Relaxed crystal structures

CdHfBr6 (P-31c), relaxed in r2SCAN+rVV10:
{"group": "P-31c", "cell": {"a": 6.757, "c": 12.451}, "sites": [["Cd", "2a", 0, 0, 0.25], ["Hf", "2c", "1/3", "2/3", 0.25], ["Br", "12i", 0.0221, 0.3509, 0.1264]]}

RaCdBr4 (I41/a), relaxed in r2SCAN+rVV10:
{"group": "I4_1/a", "origin": 2, "cell": {"a": 7.324, "c": 15.992}, "sites": [["Cd", "4a", 0, 0.25, 0.125], ["Ra", "4b", 0, 0.25, 0.625], ["Br", "16f", 0.168, -0.0007, 0.213]]}

RaHfBr6 (R-3), relaxed in r2SCAN+rVV10:
{"group": "R-3", "cell": {"a": 7.067, "c": 19.599}, "sites": [["Hf", "3a", 0, 0, 0], ["Ra", "3b", 0, 0, 0.5], ["Br", "18f", 0.3305, 0.2664, 0.0757]]}

RaHfBr6 (R-3), relaxed in r2SCAN+rVV10:
{"group": "R-3", "cell": {"a": 9.865, "c": 8.916}, "sites": [["Hf", "3a", 0, 0, 0], ["Ra", "3b", 0, 0, 0.5], ["Br", "18f", 0.1788, 0.234, 0.1738]]}

CdThBr6 (R3), relaxed in r2SCAN+D4:
{"group": "R3", "cell": {"a": 7.033, "c": 19.488}, "sites": [["Cd", "3a", 0, 0, 0], ["Th", "3a", "1/3", "2/3", -0.0005], ["Br", "9b", 0.0063, 0.3257, -0.0835], ["Br", "9b", -0.3272, -0.0081, 0.0832]]}

CdThBr6 (R-3), relaxed in r2SCAN+D4:
{"group": "R-3", "cell": {"a": 6.884, "c": 19.283}, "sites": [["Cd", "3a", 0, 0, 0], ["Th", "3b", 0, 0, 0.5], ["Br", "18f", 0.3354, 0.3291, 0.0819]]}

CdThBr6 (P-31c), relaxed in r2SCAN+D4:
{"group": "P-31c", "cell": {"a": 7.031, "c": 12.995}, "sites": [["Th", "2a", 0, 0, 0.25], ["Cd", "2c", "1/3", "2/3", 0.25], ["Br", "12i", 0.0144, 0.3402, 0.1248]]}

CdThBr6 (P-31c), relaxed in r2SCAN+rVV10:
{"group": "P-31c", "cell": {"a": 6.963, "c": 12.874}, "sites": [["Cd", "2c", "1/3", "2/3", 0.25], ["Th", "2d", "2/3", "1/3", 0.25], ["Br", "12i", 0.3347, 0.9927, 0.1239]]}

CdThBr6 (P-31c), relaxed in r2SCAN:
{"group": "P-31c", "cell": {"a": 7.098, "c": 13.461}, "sites": [["Cd", "2c", "1/3", "2/3", 0.25], ["Th", "2d", "2/3", "1/3", 0.25], ["Br", "12i", 0.345, 0.9935, 0.1293]]}
